Relaxed structures from a DFT study of gaseous W(tBu)F5; name: (tert-butyl)pentafluorotungsten

They can include metastable forms and fragments. An ion may have rearranged or come apart. Learned potentials proposed many of the starting structures.

The neutral form of W(tBu)F5 (4 C, 5 F, 9 H and 1 W atoms, singlet), relaxed in ωB97X-D3(BJ):
19
pbc="F F F"
W -1.034 1.344 0.497
C 1.631 0.255 0.033
C 0.2 -0.313 -0.103
C -0.084 -0.664 -1.573
C 0.01 -1.552 0.769
H 1.887 0.506 1.072
H 1.797 1.142 -0.599
H 2.334 -0.523 -0.311
H 0.118 0.175 -2.253
H -1.124 -0.989 -1.717
H 0.575 -1.5 -1.861
H 0.663 -2.36 0.397
H 0.27 -1.362 1.82
H -1.028 -1.914 0.721
F -0.318 0.867 2.141
F -2.438 1.954 1.555
F -2.369 0.143 0
F -1.179 1.98 -1.229
F 0.088 2.814 0.641

The cation of W(tBu)F5 (4 C, 5 F, 9 H and 1 W atoms, charge +1, doublet), relaxed in ωB97X-D3(BJ):
19
pbc="F F F"
W -1.034 2.449 1.045
C 1.726 -0.386 -0.288
C 0.379 -0.953 -0.466
C -0.145 -1.164 -1.825
C -0.293 -1.593 0.677
H 1.882 0.028 0.717
H 1.993 0.329 -1.077
H 2.408 -1.256 -0.391
H 0.195 -0.397 -2.532
H -1.235 -1.285 -1.846
H 0.303 -2.129 -2.147
H 0.089 -2.636 0.675
H -0.013 -1.148 1.64
H -1.382 -1.652 0.547
F 0.152 1.528 2.119
F -2.733 1.845 1.199
F -0.701 1.023 -0.243
F -0.244 3.611 -0.093
F -1.346 3.786 2.291

The anion of W(tBu)F5 (4 C, 5 F, 9 H and 1 W atoms, charge -1, doublet), relaxed in ωB97X-D3(BJ):
19
pbc="F F F"
W -1.084 1.32 0.594
C 1.685 0.222 -0.074
C 0.234 -0.288 -0.129
C -0.098 -0.669 -1.578
C 0.12 -1.54 0.75
H 1.987 0.491 0.952
H 1.831 1.113 -0.706
H 2.381 -0.564 -0.435
H 0.008 0.191 -2.257
H -1.134 -1.034 -1.665
H 0.575 -1.476 -1.936
H 0.788 -2.344 0.377
H 0.391 -1.327 1.796
H -0.91 -1.934 0.749
F -0.869 0.732 2.414
F -2.619 2.419 1.146
F -2.408 0.043 0.217
F -1.162 2.103 -1.163
F 0.284 2.541 0.947

The neutral form of W(tBu)F4 (4 C, 4 F, 9 H and 1 W atoms, doublet), relaxed in ωB97X-D3(BJ):
18
pbc="F F F"
W 1.711 0.652 0.087
C -1.162 1.079 0.287
C -0.238 -0.106 -0.051
C -0.344 -1.198 1.03
C -0.571 -0.678 -1.432
H -2.206 0.721 0.289
H -0.946 1.504 1.278
H -1.091 1.882 -0.464
H 0.329 -2.045 0.823
H -0.124 -0.811 2.034
H -1.376 -1.59 1.033
H 0.097 -1.509 -1.701
H -1.608 -1.059 -1.427
H -0.49 0.085 -2.22
F 1.662 2.437 -0.328
F 2.804 -0.734 0.578
F 1.464 1.096 1.923
F 2.09 0.274 -1.737

The cation of W(tBu)F4 (4 C, 4 F, 9 H and 1 W atoms, charge +1, singlet), relaxed in ωB97X-D3(BJ):
18
pbc="F F F"
W -0.281 -1.035 1.348
C 1.515 0.742 -0.149
C 0.081 0.186 -0.224
C -0.994 1.294 -0.1
C -0.149 -0.715 -1.461
H 2.273 -0.053 -0.2
H 1.651 1.398 -1.024
H 1.681 1.345 0.756
H -0.835 1.936 0.778
H -2.022 0.901 -0.091
H -0.892 1.921 -1
H -1.148 -1.177 -1.483
H -0.076 -0.055 -2.341
H 0.621 -1.494 -1.559
F 1.303 -1.026 2.233
F -0.892 0.027 2.681
F -2.008 -1.49 1.026
F 0.172 -2.705 0.813

The anion of W(tBu)F4 (4 C, 4 F, 9 H and 1 W atoms, charge -1, triplet), relaxed in ωB97X-D3(BJ):
18
pbc="F F F"
W 1.781 0.711 -0.001
C -1.213 1.074 0.007
C -0.212 -0.089 0.009
C -0.45 -0.959 1.251
C -0.404 -0.943 -1.252
H -2.257 0.693 0.018
H -1.076 1.715 0.892
H -1.091 1.711 -0.884
H 0.253 -1.806 1.282
H -0.313 -0.376 2.175
H -1.483 -1.365 1.247
H 0.321 -1.772 -1.283
H -1.425 -1.378 -1.28
H -0.261 -0.347 -2.168
F 2.341 0.358 -1.829
F 1.557 1.26 1.857
F 1.438 2.541 -0.563
F 2.495 -1.027 0.521
